Relaxed structures: I41md TaP(001) on P-421c Pd4S(001)

5 cells of TaP(001) on 2 of Pd4S(001), with [2-10] along [110]; the film is strained by −2.1% and −2.1% in the plane and +2.2% along its normal. The learned potential PET-MAD placed the film on the substrate, for up to three pairs of terminations. DFT then relaxed up to 6 Å on each side of the interface, with the rest of the substrate held and the rest of the film rigid, and the same atoms of each slab alone.

The interface (25 P, 40 Pd, 10 S and 25 Ta atoms), relaxed in r2SCAN+rVV10:
100
Lattice="5.1356 5.1356 0 -5.1356 5.1356 0 0 0 40.32" pbc="T T F"
S -2.555 2.565 6.527
S -2.555 7.701 6.527
Pd -3.708 4.378 7.343
Pd 1.427 4.378 7.343
Pd -1.41 5.886 7.353
Pd 3.725 5.886 7.353
Pd 1.153 1.764 8.185
Pd -1.133 3.361 8.191
Pd 1.153 6.899 8.185
Pd -1.133 8.497 8.191
S 0.001 0.001 9.228
S 0.001 5.137 9.228
Pd -3.3 3.902 10.055
Pd 1.836 3.902 10.055
Pd -1.837 6.362 10.061
Pd 3.299 6.362 10.061
Pd 0.748 1.368 11.075
Pd -0.749 3.766 11.078
Pd 0.748 6.503 11.075
Pd -0.749 8.902 11.078
S -2.568 2.568 11.946
S 2.568 2.568 11.946
Pd -3.76 4.378 12.828
Pd 1.376 4.378 12.828
Pd -1.376 5.893 12.828
Pd 3.76 5.893 12.828
Pd 1.192 1.81 13.864
Pd -1.192 3.325 13.864
Pd 1.192 6.946 13.864
Pd -1.192 8.461 13.864
S -0.015 5.127 14.71
S 5.111 5.145 14.707
Pd -3.317 3.966 15.597
Pd 1.825 3.977 15.617
Pd -1.827 6.299 15.643
Pd 3.316 6.325 15.666
Pd 0.687 1.297 16.631
Pd 0.68 6.418 16.649
Pd -0.693 3.818 16.689
Pd -0.664 8.947 16.659
S 2.529 2.585 17.295
S 2.481 7.738 17.325
Pd 0.844 2.75 19.046
Pd -1.585 6.393 18.955
Pd 3.682 6.455 18.952
Pd -4.133 5.233 19.125
Pd 1.035 5.289 19.144
Pd 0.745 7.825 19.122
Pd 3.423 3.931 19.161
Pd -1.734 3.868 19.268
Ta 0.684 1.475 21.317
Ta -3.397 3.609 21.345
Ta -0.283 4.571 21.317
Ta 2.772 5.569 21.281
Ta -1.281 7.665 21.302
P -1.346 2.513 22.314
P 1.761 3.515 22.313
P -2.343 5.643 22.32
P 0.745 6.642 22.312
P -0.325 9.718 22.35
Ta -0.826 0.987 24.243
Ta -1.846 4.064 24.228
Ta 1.24 5.09 24.226
Ta -2.868 7.145 24.238
Ta 0.219 8.169 24.238
P 0.211 3.041 25.224
P 3.294 4.063 25.227
P -3.9 5.093 25.226
P -0.814 6.113 25.226
P 2.264 7.145 25.231
Ta -1.329 2.522 27.136
Ta 1.752 3.55 27.136
Ta -2.357 5.604 27.136
Ta 0.725 6.631 27.136
Ta -0.302 9.712 27.136
P 0.723 1.496 28.121
P -3.385 3.55 28.121
P -0.304 4.577 28.121
P 2.778 5.604 28.121
P -1.331 7.658 28.121
Ta 0.206 3.034 30.014
Ta 3.288 4.061 30.014
Ta -3.902 5.089 30.014
Ta -0.821 6.116 30.014
Ta 2.26 7.143 30.014
P -0.821 0.981 31.011
P -1.848 4.062 31.011
P 1.234 5.089 31.011
P -2.875 7.143 31.011
P 0.206 8.17 31.011
Ta 0.72 1.486 32.954
Ta -3.389 3.54 32.954
Ta -0.307 4.567 32.954
Ta 2.774 5.595 32.954
Ta -1.335 7.649 32.954
P -1.332 2.515 33.921
P 1.749 3.543 33.921
P -2.359 5.597 33.921
P 0.722 6.624 33.921
P -0.305 9.705 33.921

The strained slab of I41md TaP(001) alone (25 P and 25 Ta atoms), relaxed in r2SCAN+rVV10:
50
Lattice="5.1356 5.1356 0 -5.1356 5.1356 0 0 0 25.6" pbc="T T F"
Ta 0.733 1.487 6.504
Ta -3.375 3.541 6.503
Ta -0.293 4.567 6.504
Ta 2.788 5.595 6.503
Ta -1.32 7.65 6.503
P -1.321 2.514 7.39
P 1.761 3.541 7.39
P -2.347 5.595 7.389
P 0.734 6.622 7.39
P -0.293 9.704 7.39
Ta -0.807 0.973 9.299
Ta -1.834 4.054 9.299
Ta 1.247 5.082 9.299
Ta -2.861 7.136 9.299
Ta 0.22 8.163 9.299
P 0.22 3.027 10.299
P 3.302 4.054 10.299
P -3.888 5.082 10.299
P -0.807 6.109 10.299
P 2.274 7.136 10.299
Ta -1.32 2.514 12.198
Ta 1.761 3.541 12.198
Ta -2.347 5.595 12.198
Ta 0.734 6.622 12.198
Ta -0.293 9.704 12.198
P 0.733 1.487 13.183
P -3.376 3.541 13.183
P -0.294 4.568 13.183
P 2.787 5.596 13.183
P -1.321 7.65 13.183
Ta 0.215 3.026 15.076
Ta 3.297 4.053 15.076
Ta -3.893 5.08 15.076
Ta -0.812 6.107 15.076
Ta 2.27 7.134 15.076
P -0.811 0.972 16.074
P -1.838 4.053 16.074
P 1.243 5.081 16.074
P -2.866 7.135 16.074
P 0.216 8.162 16.074
Ta 0.729 1.478 18.016
Ta -3.379 3.532 18.016
Ta -0.298 4.559 18.016
Ta 2.783 5.586 18.016
Ta -1.325 7.64 18.016
P -1.323 2.507 18.983
P 1.759 3.534 18.983
P -2.35 5.588 18.983
P 0.731 6.615 18.983
P -0.296 9.697 18.983

The interface (25 P, 40 Pd, 10 S and 25 Ta atoms), relaxed in r2SCAN+rVV10:
100
Lattice="5.1356 5.1356 0 -5.1356 5.1356 0 0 0 40.32" pbc="T T F"
Pd 1.194 1.847 6.66
Pd -1.167 3.285 6.672
Pd 1.194 6.983 6.66
Pd -1.167 8.421 6.672
S -5.121 5.135 7.279
S 0.015 5.135 7.279
Pd -3.365 3.993 8.21
Pd 1.77 3.993 8.21
Pd -1.754 6.26 8.198
Pd 3.381 6.26 8.198
Pd 0.793 1.371 9.304
Pd -0.778 3.753 9.315
Pd 0.793 6.507 9.304
Pd -0.778 8.888 9.315
S -2.567 2.567 10.178
S -2.567 7.703 10.178
Pd -3.752 4.374 11.047
Pd 1.383 4.374 11.047
Pd -1.373 5.902 11.044
Pd 3.763 5.902 11.044
Pd 1.192 1.81 12.078
Pd -1.192 3.325 12.078
Pd 1.192 6.946 12.078
Pd -1.192 8.461 12.078
S 0 0 12.96
S 0 5.136 12.96
Pd -3.325 3.944 13.842
Pd 1.81 3.944 13.842
Pd -1.811 6.328 13.842
Pd 3.325 6.328 13.842
Pd 0.746 1.418 14.764
Pd 0.738 6.549 14.944
Pd -0.798 8.94 14.897
Pd -0.759 3.796 14.968
S -2.56 2.573 15.719
S -2.412 7.549 15.835
Pd -3.721 4.443 16.435
Pd 1.499 4.403 16.559
Pd 3.773 6.058 16.724
Pd -1.229 5.835 16.842
Pd 1.107 1.789 17.373
Pd -1.137 8.573 17.692
Pd 1.477 7.32 17.882
S 0.466 4.588 18.601
Pd -0.999 2.813 19.015
Pd -2.953 4.77 18.968
Pd 2.714 5.495 19.373
S -0.1 9.746 19.408
Pd -0.625 6.476 19.455
Pd 1.975 2.534 19.649
Ta 1.817 7.672 21.029
Ta -0.243 1.389 21.15
Ta 0.707 4.525 21.129
Ta -2.289 5.585 21.312
Ta -1.201 8.635 21.273
P -1.285 3.472 22.134
P 2.783 5.576 22.113
P 1.773 2.494 22.187
P -4.32 4.528 22.231
P -0.183 6.596 22.183
Ta -1.784 1.955 24.05
Ta 2.322 4.032 24.051
Ta -0.753 5.042 24.063
Ta -3.834 6.076 24.1
Ta 0.276 8.123 24.096
P 0.266 2.999 25.062
P -2.798 4.014 25.073
P 4.378 5.045 25.067
P 1.303 6.069 25.067
P -1.781 7.104 25.065
Ta 1.813 2.476 26.974
Ta -1.268 3.503 26.974
Ta -4.35 4.53 26.974
Ta 2.84 5.558 26.974
Ta -0.241 6.585 26.974
P -0.24 1.449 27.959
P 0.787 4.531 27.959
P -2.294 5.558 27.959
P 1.814 7.612 27.959
P -1.267 8.639 27.959
Ta 0.277 2.988 29.852
Ta -2.804 4.015 29.852
Ta 4.386 5.043 29.852
Ta 1.304 6.07 29.852
Ta -1.777 7.097 29.852
P -1.777 1.962 30.849
P 2.331 4.016 30.849
P -0.75 5.043 30.849
P -3.832 6.07 30.849
P 0.277 8.124 30.849
Ta -0.236 1.44 32.791
Ta 0.791 4.521 32.791
Ta -2.291 5.548 32.791
Ta 1.818 7.603 32.791
Ta -1.263 8.63 32.791
P 1.816 2.469 33.758
P -1.266 3.496 33.758
P -4.347 4.524 33.758
P 2.843 5.551 33.758
P -0.239 6.578 33.758

The interface (25 P, 40 Pd, 10 S and 25 Ta atoms), relaxed in r2SCAN+rVV10:
100
Lattice="5.1356 5.1356 0 -5.1356 5.1356 0 0 0 40.32" pbc="T T F"
Pd -3.709 4.351 6.704
Pd 1.426 4.351 6.704
Pd -1.427 5.913 6.706
Pd 3.708 5.913 6.706
Pd 1.223 1.835 7.561
Pd -1.226 3.294 7.561
Pd 1.223 6.971 7.561
Pd -1.226 8.429 7.561
S 0 5.132 8.342
S 0 10.268 8.342
Pd -3.314 3.913 9.364
Pd 1.822 3.913 9.364
Pd -1.819 6.353 9.363
Pd 3.316 6.353 9.363
Pd 0.754 1.359 10.373
Pd -0.753 3.774 10.375
Pd 0.754 6.495 10.373
Pd -0.753 8.91 10.375
S -2.567 2.567 11.249
S -2.567 7.702 11.249
Pd -3.76 4.378 12.12
Pd 1.376 4.378 12.12
Pd -1.376 5.893 12.12
Pd 3.76 5.893 12.12
Pd 1.192 1.81 13.156
Pd -1.192 3.325 13.156
Pd 1.192 6.946 13.156
Pd -1.192 8.461 13.156
S 0 0 14.038
S 0 5.136 14.038
Pd -3.332 3.938 14.888
Pd 1.824 3.939 14.87
Pd -1.827 6.329 14.872
Pd 3.329 6.329 14.89
Pd 0.723 1.356 16.012
Pd -0.73 3.793 15.99
Pd 0.726 6.482 15.987
Pd -0.729 8.921 16.017
S -2.567 7.7 16.676
S 2.572 7.696 16.69
Pd -3.704 4.326 17.72
Pd 1.467 4.334 17.685
Pd -1.455 5.943 17.695
Pd 3.718 5.952 17.748
Pd 1.264 1.988 18.935
Pd -1.31 3.241 18.888
Pd 1.324 7.048 18.888
Pd -1.255 8.287 18.944
S -5.117 5.13 19.31
S 0.014 5.139 19.292
Ta -2.549 2.566 21.105
Ta 0.549 3.579 21.119
Ta -0.513 6.692 21.123
Ta 3.617 4.604 21.18
Ta -3.58 5.667 21.174
P -0.505 1.55 22.144
P -1.516 4.632 22.122
P 1.553 5.637 22.123
P -2.55 7.703 22.126
P 0.545 8.722 22.144
Ta -1.008 3.084 24.044
Ta 2.074 4.108 24.047
Ta -5.116 5.135 24.04
Ta -2.035 6.162 24.047
Ta 1.046 7.186 24.044
P 1.046 2.054 25.036
P -3.062 4.107 25.037
P 0.019 5.135 25.035
P 3.1 6.163 25.037
P -1.007 8.216 25.036
Ta -0.494 1.54 26.946
Ta -1.521 4.621 26.946
Ta 1.56 5.648 26.946
Ta -2.548 7.702 26.946
Ta 0.533 8.73 26.946
P -2.55 2.567 27.931
P 0.532 3.594 27.931
P 3.613 4.621 27.931
P -3.577 5.649 27.931
P -0.495 6.676 27.931
Ta 1.042 2.052 29.823
Ta -3.067 4.106 29.823
Ta 0.015 5.133 29.823
Ta 3.096 6.16 29.823
Ta -1.012 8.215 29.823
P -1.012 3.079 30.821
P 2.069 4.107 30.821
P -5.121 5.134 30.821
P -2.039 6.161 30.821
P 1.042 7.188 30.821
Ta -2.553 2.558 32.763
Ta 0.528 3.585 32.763
Ta 3.61 4.612 32.763
Ta -3.58 5.639 32.763
Ta -0.499 6.666 32.763
P -0.497 1.533 33.73
P -1.524 4.614 33.73
P 1.558 5.641 33.73
P -2.551 7.696 33.73
P 0.531 8.723 33.73
